Relaxed point defects in AlSi2O6 (P-1)

Each is one defect in a periodic cell, named by the atoms that it adds and removes. Nearby atoms may have rearranged, and its site needn't be the most stable one. Unless it was free, the lattice is the bulk crystal's, which may come from another functional.

One interstitial Cu atom (Al8CuO48Si16, charge +1), loosely relaxed in r2SCAN+rVV10:
73
Lattice="-0.8657 -4.7554 9.1151 -10.4278 -0.0168 0.0526 -5.1949 -9.0594 0.014" pbc="T T T"
Al -3.995 -5.359 0.02
Al -9.18 -5.308 0.04
Al -6.274 -3.67 0.037
Al -1.521 -0.905 0.019
Al -11.607 -3.746 0.059
Cu -11.694 -6.858 0.378
O -10.299 -9.267 0.687
O -12.607 -5.261 0.708
O -7.528 -4.871 0.712
O -10.283 -0.42 0.73
O -7.593 -8.671 1.138
O -9.643 -6.763 1.142
O -4.429 -6.804 1.102
O -10.14 -4.091 1.144
O -4.845 -4.069 1.135
O -6.966 -2.264 1.138
O -1.871 -2.348 1.118
O -12.796 -8.591 1.163
Si -4.681 -6.893 2.722
Si -12.588 -8.457 2.816
Si -7.357 -8.471 2.752
Si -9.858 -6.882 2.791
Si -9.938 -3.915 2.767
Si -4.719 -3.925 2.771
Si -7.242 -2.371 2.751
Si -2.048 -2.382 2.751
O -11.361 -7.425 3.06
O -6.157 -7.443 3.053
O -8.717 -2.915 3.083
O -3.504 -2.94 3.148
O -7.055 -9.942 3.341
O -4.475 -5.416 3.34
O -12.27 -9.933 3.369
O -13.972 -7.884 3.398
O -8.743 -7.887 3.359
O -9.661 -5.396 3.372
O -11.313 -3.348 3.391
O -6.109 -3.342 3.354
O -10.339 -10.488 5.831
O -5.126 -10.471 5.812
O -12.034 -8.442 5.847
O -6.816 -8.419 5.843
O -7.804 -5.974 5.841
O -2.574 -5.96 5.817
O -9.434 -3.911 5.843
O -4.206 -3.878 5.841
O -5.184 -6.349 6.032
O -7.716 -10.908 6.124
O -10.402 -6.394 6.127
O -12.936 -10.952 6.171
Si -9.194 -11.449 6.448
Si -11.724 -9.916 6.437
Si -6.503 -9.892 6.435
Si -6.634 -6.922 6.418
Si -9.184 -5.392 6.444
Si -3.959 -5.373 6.398
Si -14.434 -11.484 6.461
Si -11.871 -6.956 6.475
O -3.826 -5.226 8.038
O -14.705 -11.61 8.081
O -9.439 -11.527 8.077
O -11.484 -9.735 8.058
O -6.282 -9.695 8.051
O -12.136 -7.056 8.088
O -6.818 -6.958 8.055
O -8.994 -5.222 8.075
O -3.635 -8.991 8.387
O -8.817 -8.876 8.507
O -1.173 -4.425 8.471
O -11.656 -13.181 8.566
Al -9.8 -12.968 9.129
Al -7.568 -5.624 9.132
Al -15.15 -13.022 9.172

One interstitial Cu atom (Al8CuO48Si16, charge -3, atomic moments summing to 3.5 μB), relaxed in r2SCAN+rVV10:
73
Lattice="-0.8657 -4.7554 9.1151 -10.4278 -0.0168 0.0526 -5.1949 -9.0594 0.014" pbc="T T T"
Al -9.035 -5.248 0.048
Al -6.485 -3.771 0.041
Al -1.331 -0.771 0.018
Al -14.403 -8.37 0.074
Al -9.168 -8.366 0.065
Cu -11.716 -6.815 0.069
Al -6.447 -0.744 0.066
O -12.566 -5.328 0.924
O -15.416 -9.525 1.048
O -4.473 -6.758 1.044
O -7.524 -4.944 1.013
O -10.164 -9.491 1.07
O -7.573 -8.552 1.073
O -12.76 -8.472 1.131
O -9.771 -6.73 1.106
O -10.16 -4.016 1.076
O -4.864 -3.996 1.087
O -1.932 -2.293 1.068
O -7.068 -2.224 1.078
Si -4.701 -6.846 2.647
Si -7.374 -8.402 2.67
Si -9.909 -6.837 2.737
Si -9.968 -3.862 2.68
Si -4.754 -3.867 2.701
Si -7.29 -2.318 2.675
Si -2.09 -2.32 2.681
Si -12.588 -8.394 2.759
O -6.13 -7.459 3.068
O -3.489 -2.973 3.143
O -8.721 -2.927 3.093
O -11.343 -7.446 3.161
O -12.393 -9.888 3.331
O -7.179 -9.883 3.3
O -8.708 -7.74 3.317
O -4.579 -5.364 3.293
O -9.774 -5.34 3.326
O -11.307 -3.226 3.336
O -6.103 -3.218 3.315
O -13.95 -7.766 3.361
O -10.354 -10.605 5.881
O -5.169 -10.61 5.869
O -11.906 -8.478 5.906
O -6.711 -8.476 5.889
O -7.799 -6.084 5.888
O -2.577 -6.072 5.857
O -9.326 -3.967 5.898
O -4.117 -3.936 5.883
O -5.187 -6.341 6.029
O -12.964 -10.913 6.083
O -7.747 -10.91 6.122
O -10.386 -6.375 6.132
Si -14.396 -11.53 6.504
Si -9.18 -11.514 6.544
Si -11.713 -9.972 6.482
Si -6.508 -9.958 6.517
Si -11.816 -6.988 6.548
Si -6.593 -6.98 6.492
Si -9.135 -5.445 6.546
Si -3.931 -5.433 6.472
O -14.542 -11.639 8.133
O -9.407 -11.6 8.147
O -11.543 -9.888 8.109
O -6.303 -9.803 8.114
O -3.71 -8.872 8.132
O -12.043 -7.088 8.144
O -6.746 -7.004 8.105
O -3.819 -5.305 8.085
O -8.886 -8.849 8.191
O -8.946 -5.295 8.151
O -1.158 -4.353 8.161
O -11.736 -13.043 8.308
Al -4.716 -10 9.126
Al -12.65 -8.568 9.16

One interstitial Cu atom (Al8CuO48Si16, charge -2, atomic moments summing to 0.9 μB), relaxed in r2SCAN+rVV10:
73
Lattice="-0.8657 -4.7554 9.1151 -10.4278 -0.0168 0.0526 -5.1949 -9.0594 0.014" pbc="T T T"
Al -6.26 -3.639 0.027
Al -9.253 -8.405 0.073
Al -14.233 -8.27 0.06
Al -6.371 -0.687 0.075
O -7.548 -4.849 0.708
O -10.293 -0.394 0.726
O -4.429 -6.768 1.021
O -12.558 -5.343 0.963
O -10.134 -9.538 1.122
O -7.595 -8.605 1.051
O -9.763 -6.759 1.126
O -10.17 -4.062 1.054
O -4.805 -3.986 1.109
O -1.961 -2.339 1.09
O -7.011 -2.228 1.059
O -12.736 -8.492 1.151
Si -7.375 -8.427 2.648
Si -4.675 -6.851 2.626
Si -9.969 -3.89 2.66
Si -4.722 -3.872 2.732
Si -7.262 -2.326 2.656
Si -2.086 -2.346 2.712
Si -12.565 -8.409 2.786
Si -9.901 -6.867 2.762
O -6.128 -7.456 2.984
O -8.714 -2.936 3.012
O -11.337 -7.451 3.197
O -3.484 -2.962 3.208
O -12.376 -9.911 3.338
O -7.112 -9.896 3.282
O -13.958 -7.809 3.347
O -8.692 -7.768 3.324
O -9.727 -5.358 3.314
O -4.546 -5.38 3.286
O -11.293 -3.255 3.336
O -6.112 -3.269 3.3
O -5.183 -10.588 5.836
O -2.569 -6.027 5.846
O -10.345 -10.564 5.865
O -11.927 -8.462 5.874
O -6.763 -8.46 5.878
O -5.196 -6.335 5.937
O -7.815 -6.059 5.862
O -9.381 -3.956 5.884
O -4.134 -3.917 5.859
O -12.966 -10.922 6.015
O -7.747 -10.9 6.176
O -10.394 -6.377 6.186
Si -11.738 -9.964 6.426
Si -6.595 -6.951 6.434
Si -3.959 -5.425 6.414
Si -14.401 -11.506 6.45
Si -9.2 -11.506 6.534
Si -6.5 -9.93 6.511
Si -11.846 -6.987 6.542
Si -9.139 -5.423 6.538
O -3.741 -8.818 8.038
O -3.876 -5.31 8.037
O -14.54 -11.614 8.086
O -9.446 -11.588 8.139
O -11.567 -9.881 8.061
O -6.28 -9.751 8.109
O -12.097 -7.085 8.139
O -6.72 -6.957 8.055
O -8.938 -5.252 8.144
O -11.745 -13.031 8.249
O -1.133 -4.448 8.438
O -8.815 -8.919 8.472
Al -4.622 -9.951 9.087
Al -12.737 -8.627 9.123
Al -2.42 -5.657 9.119
Cu -12.584 -11.564 9.164
Al -10.07 -10.103 9.152

One interstitial Cu atom (Al8CuO48Si16, atomic moments summing to 2.7 μB), relaxed in r2SCAN+rVV10:
73
Lattice="-0.8657 -4.7554 9.1151 -10.4278 -0.0168 0.0526 -5.1949 -9.0594 0.014" pbc="T T T"
Al -3.894 -5.287 0.029
Al -6.273 -3.649 0.028
Al -14.252 -8.282 0.061
Al -11.719 -3.791 0.061
O -7.538 -4.858 0.706
O -10.294 -0.405 0.723
O -12.577 -5.304 0.854
O -10.199 -9.433 0.956
O -7.607 -8.627 1.074
O -12.754 -8.514 1.144
O -9.752 -6.752 1.114
O -4.437 -6.783 1.05
O -10.152 -4.059 1.085
O -4.823 -4.017 1.12
O -1.929 -2.336 1.098
O -6.987 -2.234 1.085
Si -7.378 -8.434 2.681
Si -4.688 -6.868 2.668
Si -9.953 -3.887 2.704
Si -2.072 -2.351 2.73
Si -7.255 -2.335 2.692
Si -12.581 -8.416 2.79
Si -9.901 -6.859 2.762
Si -4.725 -3.891 2.755
O -6.156 -7.435 3.004
O -8.719 -2.908 3.037
O -11.364 -7.417 3.143
O -3.502 -2.935 3.175
O -12.318 -9.908 3.337
O -7.092 -9.903 3.297
O -8.734 -7.816 3.314
O -9.694 -5.363 3.324
O -4.508 -5.393 3.305
O -6.117 -3.295 3.318
O -13.979 -7.848 3.359
O -11.306 -3.291 3.352
O -5.141 -10.54 5.846
O -7.802 -6.023 5.846
O -2.564 -6.001 5.827
O -4.173 -3.904 5.841
O -10.323 -10.524 5.854
O -11.985 -8.465 5.875
O -6.783 -8.454 5.863
O -9.413 -3.951 5.874
O -5.179 -6.362 5.972
O -12.938 -10.955 6.069
O -7.719 -10.922 6.156
O -10.389 -6.405 6.16
Si -14.401 -11.514 6.45
Si -11.722 -9.956 6.422
Si -6.609 -6.946 6.415
Si -3.955 -5.406 6.391
Si -9.187 -11.489 6.492
Si -6.497 -9.923 6.478
Si -11.853 -6.978 6.507
Si -9.155 -5.426 6.494
O -6.752 -6.961 8.048
O -3.857 -5.28 8.025
O -14.55 -11.62 8.098
O -9.438 -11.573 8.11
O -11.549 -9.858 8.068
O -6.268 -9.73 8.085
O -12.122 -7.08 8.113
O -8.956 -5.255 8.113
O -3.677 -8.924 8.204
O -11.725 -13.07 8.357
O -1.142 -4.439 8.44
O -8.814 -8.909 8.475
Al -9.98 -13.07 9.131
Al -2.407 -5.647 9.118
Al -7.389 -5.522 9.138
Cu -12.584 -11.565 9.163
Al -10.051 -10.09 9.151

One Si vacancy (Al8O48Si15), relaxed in r2SCAN+rVV10:
71
Lattice="-0.8657 -4.7554 9.1151 -10.4278 -0.0168 0.0526 -15.6227 -9.0762 0.0666" pbc="T T T"
Al -19.345 -8.072 0.142
Al -14.387 -5.442 0.09
Al -16.734 -3.792 0.095
Al -6.802 -0.896 0.136
Al -24.486 -8.282 0.3
O -12.738 -4.838 0.618
O -18.042 -4.968 0.721
O -15.475 -9.291 0.894
O -10.169 -4.038 1.046
O -12.245 -2.214 1.031
O -18.028 -8.585 1.199
O -20.126 -6.79 1.195
O -15.325 -4.202 1.189
O -6.864 -2.366 1.173
O -23.112 -8.769 1.251
O -14.64 -6.806 1.283
Si -2.06 -2.311 2.603
Si -4.695 -3.979 2.749
Si -9.968 -3.886 2.671
Si -17.723 -8.402 2.812
Si -9.895 -6.869 2.789
Si -7.205 -2.439 2.771
Si -14.942 -6.937 2.873
O -8.709 -2.952 3.028
O -3.52 -2.887 2.981
O -16.47 -7.447 3.121
O -17.517 -9.917 3.33
O -11.274 -7.512 3.273
O -9.756 -5.352 3.312
O -11.334 -3.271 3.266
O -19.089 -7.774 3.403
O -6.099 -3.464 3.373
O -22.611 -10.085 3.494
O -14.766 -5.429 3.452
O -13.915 -7.925 3.614
Si -12.425 -8.516 3.816
O -12.252 -8.641 5.457
O -20.776 -10.486 5.814
O -7.942 -6.201 5.828
O -4.221 -3.893 5.788
O -15.532 -10.625 5.903
O -17.196 -8.566 5.885
O -9.479 -4.033 5.916
O -15.666 -6.452 6.086
O -23.338 -11.12 6.22
O -18.153 -10.995 6.163
O -10.429 -6.66 6.261
Si -19.66 -11.452 6.446
Si -22.219 -9.944 6.355
Si -16.904 -10.03 6.508
Si -17.139 -7.077 6.49
Si -9.234 -5.51 6.52
Si -24.827 -11.62 6.586
O -11.738 -6.318 6.727
Si -4.735 -5.086 6.74
O -6.17 -4.469 7.422
O -11.53 -9.569 7.891
O -3.77 -5.124 8.037
O -14.608 -11.622 8.146
O -19.974 -11.508 8.07
O -16.72 -9.837 8.121
O -6.859 -7.076 8.062
O -11.931 -6.785 8.085
O -9.016 -5.325 8.105
O -14.116 -8.889 8.433
O -8.849 -8.929 8.479
O -16.701 -13.252 8.712
O -6.135 -4.66 8.882
Al -12.439 -8.366 9.001
Al -10.177 -10.044 9.09
Al -2.286 -5.452 9.099

One interstitial Cl atom (Al8ClO48Si16, charge -1), loosely relaxed in r2SCAN+rVV10:
73
Lattice="-0.8657 -4.7554 9.1151 -10.4278 -0.0168 0.0526 -5.1949 -9.0594 0.014" pbc="T T T"
O -15.356 -9.4 0.718
O -7.649 -4.896 0.681
O -4.941 -0.425 0.652
O -7.487 -8.601 1.093
O -9.598 -6.849 1.135
O -4.318 -6.736 1.054
O -12.857 -4.813 1.092
O -10.245 -4.117 1.083
O -4.941 -4.047 1.077
O -7.026 -2.3 1.094
O -1.854 -2.234 1.054
O -12.687 -8.651 1.157
Cl -12.258 -5.826 2.253
Si -7.25 -8.439 2.703
Si -4.561 -6.874 2.66
Si -9.993 -3.954 2.688
Si -4.741 -3.912 2.692
Si -7.288 -2.42 2.702
Si -2.06 -2.346 2.668
Si -12.502 -8.519 2.783
Si -9.786 -6.932 2.761
O -6.011 -7.476 3.019
O -8.757 -2.973 3.02
O -3.534 -2.892 3.051
O -11.136 -7.73 3.233
O -7.041 -9.924 3.302
O -9.649 -5.416 3.333
O -4.482 -5.388 3.305
O -6.136 -3.371 3.316
O -11.327 -3.304 3.341
O -12.325 -10.012 3.362
O -13.881 -7.893 3.369
O -8.573 -7.802 3.361
O -10.385 -10.501 5.827
O -5.182 -10.543 5.786
O -11.984 -8.429 5.845
O -6.754 -8.42 5.807
O -7.758 -5.977 5.825
O -2.535 -5.967 5.781
O -4.175 -3.883 5.806
O -9.409 -3.906 5.85
O -12.969 -10.92 5.999
O -7.778 -10.861 6.069
O -10.352 -6.377 6.107
O -5.154 -6.326 6.07
Si -14.418 -11.461 6.443
Si -9.229 -11.45 6.432
Si -11.779 -9.922 6.424
Si -6.524 -9.904 6.415
Si -6.597 -6.935 6.427
Si -9.129 -5.381 6.443
Si -3.907 -5.368 6.4
Si -11.821 -6.947 6.464
O -9.482 -11.54 8.046
O -6.357 -9.766 8.031
O -6.874 -7.04 8.033
O -3.681 -5.172 8.008
O -14.56 -11.52 8.069
O -11.635 -9.817 8.051
O -3.775 -8.753 8.071
O -12.032 -7.019 8.075
O -8.915 -5.191 8.057
O -6.221 -13.415 8.456
O -8.935 -8.923 8.472
O -6.254 -4.428 8.465
Al -4.744 -9.923 8.995
Al -12.7 -8.495 9.033
Al -9.787 -12.986 9.133
Al -10.195 -10.126 9.142
Al -7.239 -8.489 9.11
Al -7.5 -5.626 9.139
Al -2.255 -5.592 9.095
Al -14.981 -12.928 9.169

One interstitial Cl atom (Al8ClO48Si16, charge +1), loosely relaxed in r2SCAN+rVV10:
73
Lattice="-0.8657 -4.7554 9.1151 -10.4278 -0.0168 0.0526 -5.1949 -9.0594 0.014" pbc="T T T"
Al -6.333 -3.672 0.029
O -15.43 -9.407 0.721
O -10.221 -9.393 0.682
O -12.749 -4.922 0.675
O -7.547 -4.914 0.664
O -12.764 -8.613 1.106
O -7.567 -8.614 1.096
O -9.619 -6.776 1.104
O -4.367 -6.781 1.084
O -10.108 -4.052 1.119
O -4.9 -4.077 1.112
O -7 -2.266 1.103
O -1.8 -2.259 1.077
Si -12.48 -8.444 2.69
Si -7.385 -8.432 2.707
Si -9.862 -6.838 2.716
Si -4.709 -6.84 2.661
Si -9.914 -3.876 2.736
Si -4.703 -3.899 2.732
Si -7.218 -2.348 2.719
Si -2.025 -2.333 2.694
O -6.155 -7.415 3.017
O -11.366 -7.358 3.052
O -8.685 -2.89 3.089
O -3.469 -2.934 3.073
O -12.206 -9.898 3.314
O -7.094 -9.897 3.321
O -13.961 -7.907 3.341
O -8.751 -7.837 3.334
O -9.66 -5.36 3.333
O -4.455 -5.399 3.317
O -6.079 -3.308 3.337
O -11.274 -3.266 3.363
Cl -14.747 -9.169 4.599
O -10.319 -10.476 5.802
O -5.109 -10.431 5.8
O -11.988 -8.42 5.82
O -6.845 -8.422 5.83
O -7.777 -5.953 5.798
O -2.581 -5.975 5.759
O -9.417 -3.874 5.819
O -4.212 -3.894 5.786
O -5.171 -6.373 6.044
O -7.705 -10.952 6.092
O -12.911 -10.911 6.123
O -10.385 -6.349 6.059
Si -9.209 -11.475 6.42
Si -11.687 -9.886 6.431
Si -11.843 -6.925 6.43
Si -6.638 -6.915 6.414
Si -9.158 -5.373 6.401
Si -3.947 -5.375 6.385
Si -14.357 -11.488 6.481
Si -6.58 -9.879 6.454
O -9.457 -11.541 8.031
O -11.498 -9.698 8.041
O -6.293 -9.714 8.038
O -12.074 -6.997 8.047
O -6.862 -7.004 8.029
O -8.965 -5.195 8.022
O -3.753 -5.195 8.001
O -14.687 -11.544 8.061
O -3.632 -8.916 8.422
O -11.515 -13.419 8.47
O -6.307 -13.399 8.468
O -8.836 -8.934 8.453
Al -15.055 -12.991 9.135
Al -9.841 -12.962 9.116
Al -10.093 -10.109 9.135
Al -4.867 -10.09 9.123
Al -12.402 -8.428 9.145
Al -7.531 -5.598 9.102
Al -2.333 -5.58 9.095

One interstitial Cl atom (Al8ClO48Si16, atomic moments summing to 0.8 μB), loosely relaxed in r2SCAN+rVV10:
73
Lattice="-0.8657 -4.7554 9.1151 -10.4278 -0.0168 0.0526 -5.1949 -9.0594 0.014" pbc="T T T"
O -15.373 -9.411 0.711
O -7.624 -4.892 0.673
O -4.961 -0.401 0.669
O -7.499 -8.617 1.105
O -9.552 -6.841 1.145
O -4.351 -6.756 1.064
O -12.889 -4.758 1.067
O -10.208 -4.112 1.1
O -4.941 -4.053 1.073
O -7.019 -2.295 1.104
O -1.831 -2.242 1.054
O -12.727 -8.686 1.165
Cl -12.208 -5.922 1.996
Si -7.258 -8.451 2.716
Si -4.581 -6.878 2.682
Si -9.977 -3.96 2.718
Si -4.736 -3.909 2.698
Si -7.28 -2.422 2.713
Si -2.05 -2.351 2.676
Si -12.525 -8.54 2.785
Si -9.768 -6.94 2.764
O -6.038 -7.458 3.031
O -8.751 -2.97 3.042
O -3.534 -2.88 3.032
O -11.192 -7.656 3.165
O -7.008 -9.935 3.307
O -9.661 -5.43 3.344
O -4.44 -5.385 3.295
O -6.131 -3.381 3.319
O -11.344 -3.349 3.337
O -12.307 -10.014 3.383
O -13.887 -7.887 3.372
O -8.603 -7.853 3.381
O -10.369 -10.482 5.831
O -5.156 -10.498 5.8
O -6.775 -8.406 5.796
O -7.756 -5.95 5.812
O -2.54 -5.953 5.771
O -4.19 -3.876 5.797
O -12.01 -8.428 5.851
O -9.431 -3.896 5.85
O -12.961 -10.921 6.052
O -7.762 -10.875 6.065
O -10.349 -6.381 6.098
O -5.142 -6.352 6.075
Si -9.222 -11.448 6.428
Si -11.76 -9.918 6.431
Si -6.531 -9.89 6.391
Si -11.823 -6.933 6.44
Si -6.61 -6.919 6.413
Si -9.134 -5.373 6.433
Si -3.914 -5.357 6.388
Si -14.422 -11.461 6.451
O -9.472 -11.543 8.043
O -6.343 -9.721 8.012
O -6.867 -7.022 8.027
O -8.923 -5.19 8.049
O -3.7 -5.179 8.005
O -14.598 -11.516 8.084
O -11.611 -9.782 8.065
O -12.065 -7.008 8.055
O -3.698 -8.871 8.153
O -11.471 -13.453 8.501
O -6.239 -13.413 8.453
O -8.926 -8.915 8.471
Al -9.793 -12.988 9.134
Al -10.155 -10.137 9.142
Al -4.86 -10.016 9.052
Al -7.247 -8.458 9.109
Al -12.551 -8.443 9.091
Al -7.506 -5.619 9.137
Al -2.275 -5.572 9.096
Al -14.996 -12.958 9.164

One interstitial Zn atom (Al8O48Si16Zn, atomic moments summing to 1.7 μB), relaxed in r2SCAN+rVV10:
73
Lattice="-0.8657 -4.7554 9.1151 -10.4278 -0.0168 0.0526 -5.1949 -9.0594 0.014" pbc="T T T"
Al -3.899 -5.279 0.036
Zn -11.719 -6.81 0.051
Al -11.727 -3.79 0.073
O -7.535 -4.851 0.706
O -10.294 -0.408 0.724
O -12.603 -5.269 0.88
O -10.203 -9.423 0.966
O -4.445 -6.782 1.049
O -7.609 -8.633 1.078
O -12.753 -8.498 1.137
O -9.741 -6.751 1.117
O -10.152 -4.061 1.087
O -4.827 -4.008 1.119
O -1.933 -2.333 1.101
O -6.985 -2.227 1.081
Si -7.378 -8.437 2.685
Si -4.693 -6.865 2.667
Si -9.952 -3.887 2.706
Si -2.073 -2.353 2.734
Si -7.257 -2.33 2.687
Si -12.582 -8.41 2.786
Si -9.894 -6.858 2.764
Si -4.728 -3.887 2.754
O -6.16 -7.433 3.006
O -8.722 -2.9 3.035
O -11.366 -7.406 3.131
O -3.506 -2.93 3.177
O -12.316 -9.901 3.331
O -7.088 -9.905 3.301
O -8.736 -7.824 3.32
O -9.684 -5.361 3.327
O -4.512 -5.39 3.303
O -6.121 -3.293 3.316
O -13.981 -7.846 3.356
O -11.308 -3.296 3.354
O -5.138 -10.533 5.841
O -7.801 -6.019 5.844
O -2.56 -6.004 5.831
O -4.168 -3.906 5.842
O -10.321 -10.526 5.856
O -11.988 -8.472 5.881
O -6.784 -8.451 5.858
O -9.423 -3.953 5.871
O -5.174 -6.366 5.968
O -12.936 -10.967 6.08
O -7.715 -10.922 6.153
O -10.386 -6.415 6.163
Si -14.408 -11.517 6.448
Si -11.721 -9.963 6.426
Si -6.607 -6.944 6.412
Si -3.953 -5.408 6.392
Si -9.183 -11.49 6.493
Si -6.496 -9.919 6.475
Si -11.851 -6.984 6.511
Si -9.156 -5.427 6.493
O -6.747 -6.964 8.045
O -3.853 -5.289 8.027
O -14.561 -11.622 8.095
O -9.43 -11.574 8.111
O -11.551 -9.873 8.075
O -6.266 -9.724 8.082
O -12.123 -7.086 8.117
O -8.957 -5.254 8.112
O -3.672 -8.933 8.194
O -11.7 -13.104 8.333
O -1.146 -4.445 8.439
O -8.815 -8.904 8.474
Al -9.976 -13.076 9.124
Al -7.14 -8.402 9.14
Al -2.407 -5.651 9.121
Al -7.381 -5.524 9.125
Al -15.126 -13.038 9.173
Al -10.044 -10.09 9.153

One interstitial Zn atom (Al8O48Si16Zn, charge -2), loosely relaxed in r2SCAN+rVV10:
73
Lattice="-0.8657 -4.7554 9.1151 -10.4278 -0.0168 0.0526 -5.1949 -9.0594 0.014" pbc="T T T"
Al -9.19 -5.348 0.042
Al -1.558 -0.909 0.006
Al -9.252 -8.416 0.072
Zn -11.717 -6.811 0.051
Al -6.37 -0.689 0.068
O -7.536 -4.847 0.704
O -10.301 -0.393 0.725
O -4.439 -6.763 1.019
O -12.567 -5.331 0.969
O -10.143 -9.536 1.129
O -7.601 -8.616 1.055
O -9.744 -6.755 1.136
O -10.163 -4.065 1.059
O -4.801 -3.974 1.107
O -1.958 -2.343 1.095
O -7.014 -2.226 1.055
O -12.752 -8.487 1.15
Si -4.685 -6.849 2.624
Si -7.381 -8.434 2.651
Si -9.96 -3.895 2.665
Si -4.718 -3.867 2.731
Si -2.078 -2.352 2.717
Si -7.259 -2.318 2.653
Si -12.574 -8.403 2.784
Si -9.897 -6.869 2.768
O -6.134 -7.463 2.982
O -8.701 -2.947 3.014
O -11.341 -7.447 3.188
O -3.469 -2.979 3.216
O -12.39 -9.904 3.338
O -7.115 -9.901 3.288
O -8.695 -7.776 3.334
O -9.724 -5.361 3.324
O -4.571 -5.378 3.284
O -11.279 -3.249 3.342
O -6.1 -3.247 3.298
O -13.962 -7.797 3.35
O -5.18 -10.579 5.824
O -2.581 -6.048 5.845
O -10.34 -10.576 5.864
O -11.91 -8.466 5.874
O -6.763 -8.456 5.873
O -5.21 -6.32 5.929
O -7.83 -6.065 5.858
O -9.38 -3.951 5.874
O -4.114 -3.921 5.861
O -12.963 -10.923 6.026
O -7.742 -10.897 6.18
O -10.408 -6.362 6.184
Si -14.406 -11.502 6.445
Si -11.728 -9.967 6.427
Si -6.602 -6.946 6.427
Si -3.962 -5.43 6.415
Si -9.191 -11.51 6.537
Si -6.495 -9.924 6.507
Si -11.85 -6.991 6.544
Si -9.148 -5.417 6.534
O -3.731 -8.821 8.032
O -6.722 -6.954 8.05
O -3.881 -5.324 8.039
O -14.56 -11.616 8.077
O -9.439 -11.594 8.142
O -11.552 -9.882 8.061
O -6.274 -9.74 8.103
O -12.094 -7.089 8.143
O -8.941 -5.247 8.14
O -11.736 -13.044 8.24
O -1.143 -4.452 8.439
O -8.807 -8.923 8.471
Al -4.623 -9.942 9.087
Al -12.735 -8.626 9.13
Al -7.122 -8.389 9.14
Al -15.113 -13.024 9.172

One interstitial Zn atom (Al8O48Si16Zn, charge -1, atomic moments summing to 0.8 μB), relaxed in r2SCAN+rVV10:
73
Lattice="-0.8657 -4.7554 9.1151 -10.4278 -0.0168 0.0526 -5.1949 -9.0594 0.014" pbc="T T T"
Al -9.192 -8.375 0.04
Al -9.183 -5.345 0.04
Al -1.551 -0.9 0.006
Al -6.435 -0.723 0.037
O -7.535 -4.849 0.708
O -10.297 -0.399 0.726
O -12.577 -5.312 0.923
O -4.438 -6.768 1.031
O -10.17 -9.489 1.062
O -7.606 -8.625 1.065
O -12.75 -8.493 1.145
O -9.743 -6.756 1.128
O -10.162 -4.065 1.072
O -4.81 -3.988 1.112
O -1.947 -2.34 1.098
O -7.002 -2.225 1.066
Si -4.687 -6.854 2.642
Si -7.38 -8.435 2.666
Si -9.958 -3.892 2.684
Si -4.724 -3.875 2.742
Si -2.075 -2.351 2.726
Si -7.259 -2.324 2.668
Si -12.577 -8.408 2.785
Si -9.895 -6.866 2.767
O -6.146 -7.445 2.988
O -8.714 -2.923 3.021
O -11.353 -7.427 3.162
O -3.49 -2.95 3.197
O -12.355 -9.904 3.337
O -7.096 -9.902 3.292
O -13.972 -7.822 3.35
O -8.714 -7.801 3.33
O -9.705 -5.362 3.324
O -4.536 -5.382 3.293
O -11.296 -3.276 3.348
O -6.113 -3.272 3.305
O -5.161 -10.554 5.832
O -7.811 -6.036 5.847
O -2.568 -6.024 5.841
O -10.329 -10.551 5.862
O -11.948 -8.468 5.878
O -6.779 -8.454 5.868
O -5.188 -6.351 5.947
O -9.404 -3.952 5.873
O -4.145 -3.915 5.85
O -12.952 -10.941 6.053
O -7.73 -10.913 6.173
O -10.393 -6.388 6.178
Si -14.409 -11.508 6.445
Si -11.723 -9.965 6.427
Si -6.605 -6.944 6.418
Si -3.958 -5.42 6.403
Si -9.19 -11.504 6.52
Si -6.498 -9.922 6.493
Si -11.847 -6.987 6.53
Si -9.147 -5.421 6.515
O -6.731 -6.957 8.046
O -3.871 -5.311 8.033
O -14.565 -11.616 8.085
O -9.436 -11.589 8.13
O -11.551 -9.876 8.068
O -6.268 -9.727 8.094
O -3.701 -8.875 8.106
O -12.11 -7.087 8.131
O -8.945 -5.249 8.127
O -11.726 -13.06 8.279
O -1.144 -4.447 8.438
O -8.811 -8.915 8.472
Al -4.692 -9.988 9.122
Al -7.132 -8.392 9.141
Al -15.117 -13.031 9.172
Zn -12.583 -11.566 9.158
Al -12.663 -8.586 9.164
